Relaxed surfaces of NiCo2Si2 (Pmma)

Miller indices refer to the conventional cell with roughly a = 4.8 Å, b = 3.7 Å, c = 6.4 Å. A slab's termination, or an adsorbate's site, needn't be the most stable one. Unless it was free, the lattice is the bulk crystal's, which may come from another functional.

A (010) slab (12 Co, 6 Ni and 12 Si atoms, net moment 3.8 μB), relaxed in r2SCAN with the first 14 atoms held:
30
Lattice="4.8081 0 0 0 6.3955 0 0 0 23.2106" pbc="T T F"
Ni 0 0 5.81
Ni 2.404 0 5.81
Si 1.202 2.234 5.751
Si 3.606 4.161 5.751
Co 1.202 1.03 7.623
Si 3.606 1.231 7.584
Co 0 3.198 7.559
Co 2.404 3.198 7.559
Si 1.202 5.164 7.584
Co 3.606 5.366 7.623
Ni 0 0 9.436
Ni 2.404 0 9.436
Si 1.202 2.378 9.436
Si 3.606 4.018 9.436
Co 1.202 1.041 11.285
Si 3.606 1.22 11.257
Co 0 3.198 11.279
Co 2.404 3.198 11.279
Si 1.202 5.176 11.257
Co 3.606 5.355 11.285
Si 1.202 2.307 13.113
Si 3.606 4.089 13.113
Ni 0 0 13.152
Ni 2.404 0 13.152
Co 0 3.198 14.844
Co 2.404 3.198 14.844
Si 3.606 1.265 14.933
Si 1.202 5.131 14.933
Co 1.202 0.992 15.074
Co 3.606 5.404 15.074

A (010) slab (12 Co, 6 Ni and 12 Si atoms, net moment 3.6 μB), relaxed in r2SCAN with the first 16 atoms held:
30
Lattice="4.8081 0 0 0 6.3955 0 0 0 23.2106" pbc="T T F"
Co 1.202 0.991 5.644
Co 3.606 5.404 5.644
Si 3.606 1.265 5.781
Si 1.202 5.13 5.781
Co 0 3.198 5.869
Co 2.404 3.198 5.869
Ni 0 0 7.569
Ni 2.404 0 7.569
Si 1.202 2.309 7.601
Si 3.606 4.086 7.601
Co 1.202 1.053 9.436
Si 3.606 1.215 9.436
Co 0 3.198 9.436
Co 2.404 3.198 9.436
Si 1.202 5.181 9.436
Co 3.606 5.342 9.436
Ni 0 0 11.243
Ni 2.404 0 11.243
Si 1.202 2.428 11.3
Si 3.606 3.967 11.3
Co 1.202 1.022 13.062
Si 3.606 1.233 13.122
Si 1.202 5.162 13.122
Co 3.606 5.374 13.062
Co 0 3.198 13.2
Co 2.404 3.198 13.2
Ni 0 0 14.891
Ni 2.404 0 14.891
Si 1.202 2.18 14.962
Si 3.606 4.215 14.962

A (010) slab with H2O added as an adsorbate (24 Co, 2 H, 12 Ni, 1 O and 24 Si atoms, net moment 7.2 μB), relaxed in r2SCAN with the first 32 atoms held:
63
Lattice="4.8081 6.3955 0 -4.8081 6.3955 0 0 0 23.2106" pbc="T T F"
Co -1.202 5.404 5.644
Co 3.606 5.404 5.644
Co -3.606 7.387 5.644
Co 1.202 7.387 5.644
Si -3.606 5.13 5.781
Si 1.202 5.13 5.781
Si -1.202 7.661 5.781
Si 3.606 7.661 5.781
Co -2.404 3.198 5.869
Co 0 3.198 5.869
Co 2.404 3.198 5.869
Co 0 9.593 5.869
Ni 0 0 7.569
Si 1.202 2.309 7.601
Si -1.202 4.086 7.601
Ni -2.404 6.395 7.569
Ni 0 6.395 7.569
Ni 2.404 6.395 7.569
Si 1.202 8.705 7.601
Si -1.202 10.482 7.601
Co -2.404 3.198 9.436
Co 0 3.198 9.436
Co 2.404 3.198 9.436
Si -3.606 5.181 9.436
Si 1.202 5.181 9.436
Co -1.202 5.342 9.436
Co 3.606 5.342 9.436
Co -3.606 7.449 9.436
Co 1.202 7.449 9.436
Si -1.202 7.61 9.436
Si 3.606 7.61 9.436
Co 0 9.593 9.436
Ni -0.005 0.016 11.226
Ni -2.398 6.413 11.225
Si 1.202 2.473 11.322
Si -1.099 3.987 11.282
Ni 0.014 6.434 11.308
Ni 2.39 6.433 11.308
Si 1.202 8.644 11.298
Si -1.305 10.383 11.283
Co -1.246 5.365 13.048
Co 3.649 5.365 13.048
Co -3.604 7.425 13.021
Co 0 9.571 12.977
Co 2.402 9.573 12.976
Si -3.607 5.16 13.057
Si 1.2 5.16 13.074
Si -1.188 7.616 13.166
Si 3.591 7.616 13.164
Co -0.018 3.2 13.318
Co -2.388 9.598 13.321
Co 1.203 7.435 13.361
Ni 0.004 0.004 14.882
Si -1.522 4.136 14.924
Ni -2.41 6.398 14.882
Si -0.88 10.531 14.925
Si 1.2 2.086 14.972
Ni -0.035 5.913 14.971
Ni 2.436 5.904 14.972
Si 1.203 9.122 14.967
O 1.204 6.366 16.571
H 1.208 7.355 16.631
H 1.2 5.959 17.447

A (010) slab with H2O added as an adsorbate (24 Co, 2 H, 12 Ni, 1 O and 24 Si atoms, net moment 7.6 μB), relaxed in r2SCAN with the first 32 atoms held:
63
Lattice="4.8081 6.3955 0 -4.8081 6.3955 0 0 0 23.2106" pbc="T T F"
Co -1.202 5.404 5.644
Co 3.606 5.404 5.644
Co -3.606 7.387 5.644
Co 1.202 7.387 5.644
Si -3.606 5.13 5.781
Si 1.202 5.13 5.781
Si -1.202 7.661 5.781
Si 3.606 7.661 5.781
Co -2.404 3.198 5.869
Co 0 3.198 5.869
Co 2.404 3.198 5.869
Co 0 9.593 5.869
Ni 0 0 7.569
Si 1.202 2.309 7.601
Si -1.202 4.086 7.601
Ni -2.404 6.395 7.569
Ni 0 6.395 7.569
Ni 2.404 6.395 7.569
Si 1.202 8.705 7.601
Si -1.202 10.482 7.601
Co -2.404 3.198 9.436
Co 0 3.198 9.436
Co 2.404 3.198 9.436
Si -3.606 5.181 9.436
Si 1.202 5.181 9.436
Co -1.202 5.342 9.436
Co 3.606 5.342 9.436
Co -3.606 7.449 9.436
Co 1.202 7.449 9.436
Si -1.202 7.61 9.436
Si 3.606 7.61 9.436
Co 0 9.593 9.436
Ni -0.002 6.426 11.211
Ni 2.415 6.392 11.249
Si 1.186 2.247 11.299
Si -1.296 3.997 11.272
Ni -4.791 6.405 11.274
Ni -2.413 6.444 11.337
Si 1.178 8.864 11.324
Si -1.091 10.396 11.296
Co -0.002 3.192 12.976
Co -1.092 5.361 13.038
Co 1.185 7.425 13.031
Si 3.569 7.646 13.036
Co -2.409 9.566 12.969
Si -3.595 5.16 13.096
Si 1.243 5.161 13.063
Co 3.645 5.384 13.094
Si -1.24 7.614 13.205
Co -2.393 3.224 13.264
Co -3.725 7.417 13.348
Co -0.018 9.585 13.363
Ni -2.329 6.153 14.846
Si -0.939 4.149 14.938
Ni 0.063 6.381 14.902
Ni 2.472 6.422 14.88
Si -1.591 10.493 14.927
Si 1.169 2.662 14.955
Si 1.28 8.495 14.975
Ni 0.041 12.065 15.118
O -4.055 6.008 16.987
H -3.761 6.934 17.011
H -3.276 5.473 17.202

A (010) slab (24 Co, 12 Ni and 24 Si atoms, net moment 7 μB), relaxed in r2SCAN with the first 32 atoms held:
60
Lattice="4.8081 6.3955 0 -4.8081 6.3955 0 0 0 23.2106" pbc="T T F"
Co -1.202 5.404 5.644
Co 3.606 5.404 5.644
Co -3.606 7.387 5.644
Co 1.202 7.387 5.644
Si -3.606 5.13 5.781
Si 1.202 5.13 5.781
Si -1.202 7.661 5.781
Si 3.606 7.661 5.781
Co -2.404 3.198 5.869
Co 0 3.198 5.869
Co 2.404 3.198 5.869
Co 0 9.593 5.869
Ni 0 0 7.569
Si 1.202 2.309 7.601
Si -1.202 4.086 7.601
Ni -2.404 6.395 7.569
Ni 0 6.395 7.569
Ni 2.404 6.395 7.569
Si 1.202 8.705 7.601
Si -1.202 10.482 7.601
Co -2.404 3.198 9.436
Co 0 3.198 9.436
Co 2.404 3.198 9.436
Si -3.606 5.181 9.436
Si 1.202 5.181 9.436
Co -1.202 5.342 9.436
Co 3.606 5.342 9.436
Co -3.606 7.449 9.436
Co 1.202 7.449 9.436
Si -1.202 7.61 9.436
Si 3.606 7.61 9.436
Co 0 9.593 9.436
Si 1.203 8.746 11.246
Si 1.202 2.471 11.328
Si -1.104 4.005 11.299
Ni -2.396 6.397 11.255
Ni 0.006 6.389 11.269
Ni 2.398 6.389 11.269
Ni 4.8 6.397 11.255
Si -1.301 10.402 11.299
Co -2.407 3.2 13.002
Co -3.606 7.434 13.047
Co 0.002 9.596 12.999
Si -3.606 5.175 13.08
Co -1.19 5.369 13.107
Co 3.593 5.369 13.108
Co 1.202 7.462 13.107
Si -1.211 7.635 13.12
Si 3.615 7.636 13.12
Si 1.202 5.187 13.189
Co -0.008 3.213 13.32
Co 2.413 3.213 13.321
Si -1.53 4.13 14.949
Ni -2.414 6.375 14.903
Ni -0.007 6.477 14.887
Ni 2.411 6.48 14.887
Si 1.199 8.807 14.944
Si -0.868 10.523 14.948
Ni 0.009 12.77 14.903
Si 1.202 2.113 14.982

A (010) slab with NH3 added as an adsorbate (24 Co, 3 H, 1 N, 12 Ni and 24 Si atoms, net moment 6.9 μB), relaxed in r2SCAN with the first 32 atoms held:
64
Lattice="4.8081 6.3955 0 -4.8081 6.3955 0 0 0 23.2106" pbc="T T F"
Co -1.202 5.404 5.644
Co 3.606 5.404 5.644
Co -3.606 7.387 5.644
Co 1.202 7.387 5.644
Si -3.606 5.13 5.781
Si 1.202 5.13 5.781
Si -1.202 7.661 5.781
Si 3.606 7.661 5.781
Co -2.404 3.198 5.869
Co 0 3.198 5.869
Co 2.404 3.198 5.869
Co 0 9.593 5.869
Ni 0 0 7.569
Si 1.202 2.309 7.601
Si -1.202 4.086 7.601
Ni -2.404 6.395 7.569
Ni 0 6.395 7.569
Ni 2.404 6.395 7.569
Si 1.202 8.705 7.601
Si -1.202 10.482 7.601
Co -2.404 3.198 9.436
Co 0 3.198 9.436
Co 2.404 3.198 9.436
Si -3.606 5.181 9.436
Si 1.202 5.181 9.436
Co -1.202 5.342 9.436
Co 3.606 5.342 9.436
Co -3.606 7.449 9.436
Co 1.202 7.449 9.436
Si -1.202 7.61 9.436
Si 3.606 7.61 9.436
Co 0 9.593 9.436
Ni -2.406 6.402 11.241
Ni 2.387 6.4 11.231
Ni 0.006 0.128 11.304
Si 1.303 2.369 11.312
Si -1.221 4.08 11.293
Ni -0.017 6.305 11.322
Si 1.187 8.743 11.271
Si -1.24 10.304 11.298
Co 0.023 3.229 13.006
Si -3.69 5.182 12.971
Co 3.578 5.346 12.974
Co 2.417 9.536 13.006
Si 1.209 5.152 13.12
Co 1.199 7.403 13.089
Si 3.616 7.606 13.113
Co 0.035 9.58 13.115
Co -1.434 5.374 13.22
Co -3.384 7.45 13.195
Si -1.119 7.619 13.156
Co -2.369 9.607 13.399
Ni -4.757 6.458 14.814
Ni 0.024 6.26 14.879
Ni 2.439 6.286 14.896
Si -0.891 10.744 14.943
Si 0.683 2.254 14.983
Si -1.028 4.05 15.011
Si 1.426 8.358 15.045
Ni 1.476 10.559 15.057
N 1.601 2.7 16.667
H 1.827 3.698 16.687
H -2.33 8.581 16.726
H 1.018 2.461 17.466

A (010) slab with NH3 added as an adsorbate (24 Co, 3 H, 1 N, 12 Ni and 24 Si atoms, net moment 7.5 μB), relaxed in r2SCAN with the first 32 atoms held:
64
Lattice="4.8081 6.3955 0 -4.8081 6.3955 0 0 0 23.2106" pbc="T T F"
Co -1.202 5.404 5.644
Co 3.606 5.404 5.644
Co -3.606 7.387 5.644
Co 1.202 7.387 5.644
Si -3.606 5.13 5.781
Si 1.202 5.13 5.781
Si -1.202 7.661 5.781
Si 3.606 7.661 5.781
Co -2.404 3.198 5.869
Co 0 3.198 5.869
Co 2.404 3.198 5.869
Co 0 9.593 5.869
Ni 0 0 7.569
Si 1.202 2.309 7.601
Si -1.202 4.086 7.601
Ni -2.404 6.395 7.569
Ni 0 6.395 7.569
Ni 2.404 6.395 7.569
Si 1.202 8.705 7.601
Si -1.202 10.482 7.601
Co -2.404 3.198 9.436
Co 0 3.198 9.436
Co 2.404 3.198 9.436
Si -3.606 5.181 9.436
Si 1.202 5.181 9.436
Co -1.202 5.342 9.436
Co 3.606 5.342 9.436
Co -3.606 7.449 9.436
Co 1.202 7.449 9.436
Si -1.202 7.61 9.436
Si 3.606 7.61 9.436
Co 0 9.593 9.436
Ni -2.408 6.365 11.21
Si 1.105 2.396 11.272
Si -1.227 3.927 11.323
Ni 0.01 6.403 11.251
Ni 2.42 6.383 11.272
Si 1.316 8.788 11.295
Si -1.22 10.547 11.298
Ni -0.011 12.743 11.34
Co 2.401 3.202 12.97
Si 1.162 5.145 13.034
Co -1.221 5.366 13.029
Co -3.497 7.431 13.039
Co -0.005 9.62 12.963
Co 1.25 7.405 13.096
Si -1.159 7.628 13.064
Si 3.614 7.63 13.109
Si -3.648 5.178 13.21
Co 0.011 3.171 13.267
Co 3.481 5.375 13.349
Co 2.385 9.605 13.365
Ni 0.066 0.24 14.847
Si 1.468 2.248 14.939
Ni -2.344 6.415 14.902
Ni 0.068 6.37 14.878
Si 0.806 8.694 14.919
Si -1.242 10.128 14.945
Si -1.122 4.302 14.975
Ni 2.445 7.141 15.156
N 3.048 6.959 17.033
H 3.956 7.386 17.21
H 3.118 5.976 17.281
H 2.372 7.398 17.649
